Relaxed surfaces of RaTe (Fm-3m)

Miller indices refer to the conventional cell with roughly a = 7.2 Å. A slab's termination, or an adsorbate's site, needn't be the most stable one. Unless it was free, the lattice is the bulk crystal's, which may come from another functional.

A (100) slab (4 Ra and 4 Te atoms), relaxed in r2SCAN+rVV10:
8
Lattice="5.1011 0 0 0 5.1011 0 0 0 26.7411" pbc="T T F"
Te 0 0 7.963
Ra 2.551 2.551 8.032
Ra 0 0 11.552
Te 2.551 2.551 11.57
Te 0 0 15.171
Ra 2.551 2.551 15.189
Ra 0 0 18.709
Te 2.551 2.551 18.778

A (210) slab (10 Ra and 10 Te atoms), relaxed in r2SCAN+rVV10:
20
Lattice="7.2141 0 0 -3.607 8.0656 0 0 0 30.4381" pbc="T T F"
Te 3.607 0.112 7.957
Ra 0 0.174 8.082
Ra 3.607 3.127 9.694
Te 0 3.201 9.651
Ra 0 6.452 11.06
Te 3.607 6.461 11.101
Ra 0 1.603 12.851
Te 3.607 1.591 12.852
Te 0 4.869 14.369
Ra 3.607 4.866 14.388
Ra 0 8.039 16.05
Te 3.607 8.036 16.069
Ra 0 3.236 17.587
Te 3.607 3.248 17.587
Te 0 6.443 19.337
Ra 3.607 6.452 19.378
Ra 3.607 1.712 20.744
Te 0 1.638 20.787
Ra 0 4.665 22.356
Te 3.607 4.727 22.481
